Relaxed point defects in Sn3Br2I4 (Fdd2)

Each is one defect in a periodic cell, named by the atoms that it adds and removes. Nearby atoms may have rearranged, and its site needn't be the most stable one. Unless it was free, the lattice is the bulk crystal's, which may come from another functional.

Te in place of one I atom (Br12I23Sn18Te, charge -1), loosely relaxed in r2SCAN+rVV10:
54
Lattice="12.2123 0 0 6.1062 0 -13.0856 6.1062 13.3237 0" pbc="T T T"
Sn 12.289 8.912 -13.083
Sn 12.21 13.309 -13.051
I 12.264 2.195 -10.986
Br 18.32 2.236 -11.001
I 18.273 11.098 -10.989
Br 12.188 11.195 -10.963
Sn 9.093 2.27 -10.872
I 12.336 6.606 -10.924
Sn 9.18 6.665 -10.873
I 18.2 6.721 -10.927
Sn 21.437 11.066 -10.894
Br 9.151 4.435 -8.828
I 15.329 4.461 -8.795
Br 9.173 8.899 -8.831
I 15.223 8.876 -8.801
Sn 12.208 0.039 -8.661
I 15.381 0.033 -8.741
Sn 12.163 4.35 -8.655
Sn 18.38 8.935 -8.711
I 15.121 13.273 -8.739
Br 12.038 2.224 -6.724
I 6.236 6.612 -6.561
I 12.094 6.692 -6.563
I 12.169 11.114 -6.614
Br 18.322 11.092 -6.64
Te 6.122 2.202 -6.533
Sn 15.411 2.26 -6.519
Sn 15.268 6.636 -6.495
Sn 15.321 11.06 -6.518
Sn 6.092 0.145 -4.46
Sn 6.051 4.262 -4.471
Br 15.257 4.444 -4.472
Br 15.269 8.922 -4.456
I 9.297 0.075 -4.4
I 9.211 4.446 -4.447
I 9.116 8.876 -4.43
I 9.02 13.27 -4.373
Sn 12.28 8.954 -4.304
Br 6.128 2.24 -2.261
I 12.269 2.225 -2.26
Sn 9.085 2.27 -2.186
I 12.348 6.577 -2.215
Sn 9.126 6.656 -2.156
I 6.012 6.794 -2.162
Br 12.183 10.927 -2.209
Sn 9.28 11.056 -2.168
I 18.274 11.126 -2.25
Br 9.149 4.426 -0.109
I 3.1 4.453 -0.079
Br 9.172 8.865 -0.105
I 15.227 8.857 -0.082
I 3.176 0.052 -0.01
Sn 12.149 4.394 0
I 15.129 13.274 -0.016

Te in place of one I atom (Br12I23Sn18Te, charge +1), loosely relaxed in r2SCAN+rVV10:
54
Lattice="12.2123 0 0 6.1062 0 -13.0856 6.1062 13.3237 0" pbc="T T T"
Sn 12.249 13.277 -13.072
I 21.247 13.266 -13.057
Sn 18.264 4.401 -13.006
Br 12.288 10.702 -11.247
I 12.33 6.619 -11.052
I 12.289 2.17 -10.991
Br 18.337 2.254 -11.01
Sn 9.117 2.276 -10.894
I 18.184 6.704 -10.892
I 18.321 11.038 -10.903
Sn 9.151 6.635 -10.85
Sn 21.453 11.006 -10.843
Br 9.175 4.441 -8.834
Br 9.151 8.91 -8.787
I 15.446 0.181 -8.7
Sn 12.178 4.393 -8.719
I 15.342 4.489 -8.723
I 15.218 8.876 -8.739
Sn 18.389 8.951 -8.661
I 15.141 13.293 -8.747
Sn 12.222 0.095 -8.647
Br 12.05 2.293 -6.754
I 12.114 6.677 -6.556
Br 18.323 11.075 -6.643
Sn 15.317 2.269 -6.477
I 6.268 6.532 -6.507
Sn 15.216 6.724 -6.485
Sn 15.339 11.118 -6.469
I 12.164 11.281 -6.541
Te 6.094 2.308 -6.41
Sn 6.082 4.358 -4.491
I 9.102 4.408 -4.459
I 9.279 0.114 -4.382
I 9.1 8.864 -4.425
Br 15.249 8.971 -4.424
I 9.015 13.226 -4.353
Sn 6.075 0.133 -4.328
Br 15.54 4.486 -4.313
Sn 12.261 9.004 -4.309
I 5.986 6.473 -2.471
Br 6.049 2.607 -2.377
I 12.325 6.574 -2.254
I 18.24 11.149 -2.27
I 12.232 2.156 -2.211
Sn 9.236 6.643 -2.156
Br 12.163 10.922 -2.194
Sn 9.235 11.043 -2.169
Sn 9.131 2.239 -2.085
Sn 6.066 8.788 -0.172
Br 9.171 4.433 -0.091
I 3.091 4.494 -0.063
Br 8.983 8.79 -0.106
I 3.202 0.071 -0.038
I 15.13 8.927 -0.022

Te in place of one I atom (Br12I23Sn18Te, atomic moments summing to 0.7 μB), loosely relaxed in r2SCAN+rVV10:
54
Lattice="12.2123 0 0 6.1062 0 -13.0856 6.1062 13.3237 0" pbc="T T T"
Sn 12.215 13.281 -13.076
Sn 18.266 4.397 -13.043
Br 12.238 10.905 -11.132
I 12.273 2.177 -11.009
Br 18.321 2.247 -11.011
I 12.341 6.648 -10.985
I 18.28 11.068 -10.974
Sn 9.101 2.271 -10.884
Sn 9.171 6.652 -10.858
I 18.197 6.714 -10.903
Sn 21.43 11.036 -10.895
Br 9.173 4.429 -8.828
I 15.357 4.482 -8.753
Br 9.158 8.914 -8.815
I 15.133 13.255 -8.766
Sn 12.222 0.057 -8.672
I 15.428 0.089 -8.735
Sn 12.18 4.367 -8.697
I 15.205 8.863 -8.735
Sn 18.386 8.947 -8.69
Br 12.052 2.263 -6.752
I 12.107 6.685 -6.574
Br 18.324 11.095 -6.643
I 12.168 11.222 -6.55
Te 6.13 2.217 -6.493
Sn 15.377 2.259 -6.494
I 6.264 6.616 -6.535
Sn 15.254 6.679 -6.467
Sn 15.335 11.097 -6.478
Sn 6.096 4.315 -4.5
I 9.216 4.436 -4.453
Sn 6.088 0.146 -4.351
I 9.293 0.123 -4.405
Br 15.445 4.426 -4.361
I 9.099 8.871 -4.439
Br 15.25 8.957 -4.422
I 9.025 13.259 -4.356
Sn 12.263 8.975 -4.305
Br 6.091 2.484 -2.305
I 5.969 6.585 -2.325
I 18.247 11.149 -2.283
I 12.261 2.19 -2.238
Sn 9.167 6.647 -2.163
I 12.337 6.567 -2.246
Br 12.162 10.894 -2.188
Sn 9.245 11.042 -2.168
Sn 9.108 2.281 -2.138
Br 9.164 4.438 -0.093
I 3.101 4.47 -0.068
Sn 6.103 8.84 -0.107
Br 9.054 8.841 -0.098
I 15.146 8.87 -0.066
I 3.174 0.06 -0.026
I 15.115 13.259 -0.024

Te in place of one I atom (Br12I23Sn18Te, charge +3), loosely relaxed in r2SCAN+rVV10:
54
Lattice="12.2123 0 0 6.1062 0 -13.0856 6.1062 13.3237 0" pbc="T T T"
Sn 18.289 0 -13.077
I 9.241 0.108 -13.067
I 9.188 4.539 -13.067
Br 15.554 4.519 -13.066
I 21.28 8.722 -13.065
Br 18.25 2.392 -11.186
Br 12.224 11.257 -11.066
Te 18.245 6.557 -10.996
I 12.235 2.116 -10.866
Sn 8.872 6.605 -10.94
I 18.269 11.051 -10.903
Sn 21.442 11.119 -10.899
Sn 9.072 2.16 -10.818
I 11.744 6.624 -10.805
Br 8.936 4.682 -9.005
Br 8.94 8.502 -8.968
Sn 18.256 8.717 -8.905
I 15.424 0.068 -8.784
I 15.115 4.547 -8.85
I 15.244 8.911 -8.801
I 15.165 13.314 -8.662
Sn 18.365 13.291 -8.657
Sn 12.066 4.32 -8.514
Br 18.556 10.529 -6.96
I 6.179 6.642 -6.655
I 6.217 2.248 -6.594
Br 12.288 2.195 -6.557
I 12.341 11.113 -6.558
Sn 15.272 2.272 -6.549
Sn 15.209 6.627 -6.461
I 12.068 6.76 -6.546
Sn 15.418 11.025 -6.443
Br 15.304 4.418 -4.496
I 2.972 0.024 -4.384
Sn 6.082 4.44 -4.377
I 9.241 4.447 -4.369
I 9.164 8.9 -4.409
Br 15.299 8.922 -4.439
Sn 6.169 0.057 -4.304
I 9.386 0.157 -4.321
Sn 12.328 8.95 -4.293
Br 6.205 2.357 -2.293
Br 12.214 11.085 -2.282
I 18.275 11.084 -2.25
Sn 9.115 2.302 -2.153
I 12.413 6.577 -2.195
Sn 9.197 6.747 -2.153
Sn 9.268 11.093 -2.175
I 12.369 2.516 -2.142
I 6.068 6.701 -2.111
Br 9.154 8.968 -0.101
Sn 12.2 4.496 -0.004
Sn 6.21 9.001 -0.021
I 15.067 13.086 -0.038

Te in place of one I atom (Br12I23Sn18Te, charge +2, atomic moments summing to 0.7 μB), relaxed in r2SCAN+rVV10:
54
Lattice="12.2123 0 0 6.1062 0 -13.0856 6.1062 13.3237 0" pbc="T T T"
I 9.238 0.081 -13.055
Br 15.447 4.419 -13.082
Sn 18.266 4.499 -13.017
Sn 12.185 13.319 -13.01
Br 18.257 2.372 -11.09
Br 12.186 11.151 -11.034
I 12.231 2.131 -10.932
Sn 8.939 6.63 -10.942
Te 18.199 6.595 -10.921
I 18.224 11.029 -10.921
Sn 21.407 11.083 -10.93
Sn 9.062 2.248 -10.825
I 12.009 6.699 -10.828
Br 9.087 4.585 -8.895
Br 8.915 8.694 -8.88
Sn 18.287 8.725 -8.9
I 15.385 0.065 -8.771
I 15.249 4.491 -8.813
I 15.238 8.881 -8.818
Sn 12.215 0.006 -8.693
I 15.12 13.297 -8.703
Sn 12.11 4.388 -8.641
Br 18.465 10.594 -6.969
I 6.171 2.218 -6.623
Br 12.215 2.225 -6.643
Sn 15.221 2.268 -6.551
I 6.236 6.718 -6.628
I 12.083 6.726 -6.553
I 12.247 11.087 -6.587
Sn 15.229 6.628 -6.469
Sn 15.339 11.034 -6.492
Br 15.306 4.425 -4.474
I 9.336 0.103 -4.358
Sn 6.077 4.42 -4.395
I 9.24 4.45 -4.391
I 9.12 8.869 -4.378
Br 15.255 8.927 -4.447
I 9.046 13.289 -4.382
Sn 6.119 0.027 -4.33
Sn 12.293 8.928 -4.284
Br 6.147 2.372 -2.336
Br 12.216 11.081 -2.293
Sn 9.095 2.284 -2.17
I 12.364 6.56 -2.188
I 5.999 6.686 -2.163
I 18.266 11.165 -2.245
I 12.315 2.451 -2.091
Sn 9.149 6.708 -2.12
Sn 9.229 11.075 -2.137
Br 9.109 8.923 -0.079
I 15.169 8.852 -0.078
I 3.067 4.466 -0.039
Sn 6.131 8.963 -0.021
I 15.066 13.186 -0.024
